Relaxed point defects in CdIn4Sb4Se (R3m)

Each is one defect in a periodic cell, named by the atoms that it adds and removes. Nearby atoms may have rearranged, and its site needn't be the most stable one. Unless it was free, the lattice is the bulk crystal's, which may come from another functional.

One interstitial Cl atom (Cd7ClIn28Sb28Se7, charge +1), relaxed in r2SCAN+rVV10:
71
Lattice="-9.1406 -7.916 0 2.2851 -11.874 0 0 -2.6387 18.5299" pbc="T T T"
Cd -4.611 -15.85 0.02
Cd -2.329 -11.877 0.012
Cd -6.856 -11.849 0.03
Cd -4.586 -7.936 0.028
Cd -0.012 -7.941 0.016
Cd -9.122 -7.928 0.056
Cd -2.199 -3.893 0.146
Se -4.585 -13.21 0.835
Se -2.294 -9.243 0.824
Se -4.585 -5.283 0.812
Se 0.026 -5.287 0.841
Se -6.884 -17.169 0.861
Se 0.001 -13.164 0.856
Se -6.865 -9.246 0.868
In -6.881 -17.148 3.49
In -4.58 -13.194 3.471
In -0.015 -13.178 3.495
In -6.883 -9.232 3.503
In -2.282 -9.217 3.453
In -4.588 -5.277 3.454
In -0.001 -5.267 3.482
Sb -4.556 -10.548 4.345
Sb -6.855 -14.519 4.406
Sb -2.287 -14.524 4.394
Sb -0.012 -10.552 4.42
Sb -6.862 -6.596 4.393
Sb -2.287 -6.593 4.383
Sb -0.018 -2.645 4.415
In -4.558 -18.447 7.223
In -6.853 -14.499 7.242
In -2.282 -14.484 7.229
In -4.507 -10.495 7.155
In -2.287 -6.554 7.218
In -0.021 -2.616 7.247
In -0.002 -10.519 7.252
Sb -6.788 -11.823 8.041
Sb -6.839 -19.769 8.161
Sb -4.554 -15.819 8.175
Sb -2.274 -11.855 8.183
Sb -4.55 -7.895 8.172
Sb -0.006 -7.885 8.189
Sb -2.289 -3.944 8.212
In -6.655 -11.713 10.823
In -6.812 -19.736 10.979
In -4.515 -15.762 10.997
In -2.259 -11.769 11.013
In -4.551 -7.839 11.001
In 0.036 -7.821 11.023
In -2.253 -3.89 11.052
Sb 0.216 -5.108 11.726
Sb -6.819 -17.1 11.905
Sb 0.035 -13.121 11.925
Sb -2.255 -17.107 12.002
Sb -4.512 -13.14 11.961
Sb -6.81 -9.171 11.965
Sb -2.259 -9.146 11.999
Cl -1.66 -5.993 14.29
In -8.47 -12.813 14.498
In -7.108 -17.185 14.69
In -0.026 -13.208 14.728
In -2.674 -17.171 14.81
In -4.54 -13.339 14.788
In -2.502 -9.51 14.797
In -6.918 -9.217 14.798
Sb -4.886 -18.497 15.782
Sb -6.828 -14.624 15.776
Sb -2.229 -14.586 15.769
Sb -4.77 -10.747 15.792
Sb -0.136 -10.611 15.775
Sb -0.048 -2.586 15.805
Sb -3.032 -7.038 16.051

One interstitial Cl atom (Cd16ClIn64Sb64Se16, charge -1), relaxed in r2SCAN+rVV10:
161
Lattice="-18.2812 0 0 -9.1406 -15.832 0 -9.1406 5.2773 18.5299" pbc="T T T"
Cd -6.958 -11.901 0.005
Cd -13.728 -7.935 0.008
Cd -9.114 -7.922 0.01
Cd -18.245 -7.814 0.005
Cd -11.434 -3.932 0.01
Cd -9.071 -0.074 0.005
Se -18.013 -13.355 0.761
Se -23.127 -13.337 0.767
Se -16.001 -9.241 0.842
Se -11.423 -9.227 0.841
Se -6.85 -9.241 0.84
Se -20.557 -8.923 0.761
Se -13.706 -5.287 0.84
Se -9.152 -5.28 0.84
Se -11.431 -1.311 0.838
Se -2.286 -1.321 0.846
Se -13.641 -13.215 0.856
Se -9.218 -13.215 0.858
Se -18.262 -5.205 0.857
Se -4.587 -5.209 0.855
Se -16.049 -1.371 0.854
Se -6.803 -1.374 0.857
Cl -20.563 -11.879 2.258
In -22.84 -13.183 3.393
In -18.3 -13.193 3.387
In -20.566 -9.272 3.388
In -27.415 -13.206 3.486
In -13.71 -13.214 3.487
In -25.152 -9.219 3.477
In -15.976 -9.24 3.48
In -11.422 -9.238 3.472
In -22.835 -5.273 3.486
In -18.299 -5.291 3.485
In -13.718 -5.283 3.47
In -9.141 -5.271 3.471
In -20.568 -1.324 3.477
In -16.017 -1.318 3.485
In -11.442 -1.337 3.475
In -6.853 -1.309 3.484
Sb -20.571 -14.554 4.427
Sb -25.121 -14.512 4.406
Sb -16.011 -14.504 4.407
Sb -11.42 -14.521 4.414
Sb -13.695 -10.567 4.405
Sb -9.142 -10.559 4.407
Sb -22.89 -10.536 4.433
Sb -18.244 -10.546 4.429
Sb -20.571 -6.634 4.402
Sb -15.997 -6.602 4.405
Sb -11.425 -6.598 4.404
Sb -6.856 -6.582 4.404
Sb -18.289 -2.654 4.411
Sb -13.727 -2.65 4.404
Sb -9.144 -2.637 4.403
Sb -4.573 -2.637 4.414
In -27.417 -10.555 7.237
In -13.719 -10.558 7.236
In -22.871 -10.549 7.247
In -18.268 -10.546 7.243
In -25.139 -6.596 7.236
In -20.576 -6.596 7.23
In -16.01 -6.608 7.235
In -11.434 -6.595 7.235
In -22.862 -2.633 7.24
In -18.291 -2.648 7.238
In -13.72 -2.636 7.236
In -9.152 -2.626 7.234
In -20.567 1.321 7.24
In -16.006 1.309 7.232
In -11.435 1.303 7.241
In -6.859 1.319 7.233
Sb -29.707 -11.869 8.184
Sb -25.142 -11.887 8.205
Sb -20.568 -11.873 8.169
Sb -15.996 -11.879 8.208
Sb -27.427 -7.914 8.189
Sb -22.857 -7.914 8.206
Sb -18.294 -7.914 8.209
Sb -13.717 -7.918 8.19
Sb -25.149 -3.956 8.184
Sb -20.579 -3.96 8.192
Sb -16 -3.967 8.183
Sb -11.432 -3.956 8.19
Sb -22.854 0.004 8.193
Sb -18.288 -0.011 8.193
Sb -13.72 -0.003 8.207
Sb -9.143 0.007 8.209
In -29.706 -11.865 11.011
In -25.134 -11.884 11.034
In -20.568 -11.873 10.994
In -16 -11.872 11.036
In -27.421 -7.921 11.02
In -22.853 -7.921 11.034
In -18.291 -7.915 11.038
In -13.717 -7.917 11.021
In -25.144 -3.961 11.01
In -20.572 -3.951 11.019
In -15.989 -3.963 11.01
In -11.421 -3.954 11.02
In -22.845 0 11.019
In -18.287 -0.014 11.019
In -13.705 0.002 11.035
In -9.136 0.01 11.037
Sb -29.707 -9.233 11.974
Sb -25.14 -9.243 11.977
Sb -20.57 -9.245 11.982
Sb -16 -9.231 11.98
Sb -27.421 -5.281 11.969
Sb -22.853 -5.277 11.961
Sb -18.282 -5.268 11.962
Sb -13.706 -5.279 11.968
Sb -25.129 -1.323 11.96
Sb -20.569 -1.32 11.992
Sb -15.994 -1.324 11.961
Sb -11.417 -1.32 11.979
Sb -22.847 2.638 11.96
Sb -18.288 2.627 11.956
Sb -13.701 2.64 11.982
Sb -9.149 2.648 11.983
In -29.704 -9.289 14.803
In -25.149 -9.238 14.807
In -20.571 -9.236 14.812
In -15.993 -9.222 14.808
In -27.383 -5.252 14.798
In -22.842 -5.269 14.784
In -18.296 -5.265 14.785
In -13.761 -5.247 14.797
In -25.121 -1.317 14.784
In -20.567 -1.32 14.823
In -16.013 -1.312 14.785
In -11.414 -1.326 14.808
In -22.849 2.623 14.784
In -18.289 2.621 14.78
In -13.709 2.636 14.812
In -9.134 2.642 14.813
Sb -29.714 -6.596 15.622
Sb -32.003 -10.581 15.743
Sb -25.111 -6.595 15.743
Sb -20.567 -6.592 15.746
Sb -13.725 -2.612 15.74
Sb -25.129 1.313 15.745
Sb -16.003 1.319 15.744
Sb -11.419 1.316 15.749
Sb -27.414 -10.59 15.754
Sb -22.858 -10.556 15.751
Sb -18.278 -10.55 15.75
Sb -16.027 -6.584 15.753
Sb -27.396 -2.621 15.754
Sb -22.85 -2.642 15.76
Sb -18.281 -2.638 15.762
Sb -20.568 1.318 15.761
Cd -29.694 -6.554 18.328
Cd -25.028 -6.638 18.518
Cd -20.564 -6.58 18.525
Cd -13.729 -2.526 18.514
Cd -25.123 1.309 18.523
Cd -16.011 1.313 18.523
Cd -11.421 1.332 18.521
Cd -22.944 5.214 18.519
Cd -13.703 5.267 18.523
Cd -9.153 5.274 18.522
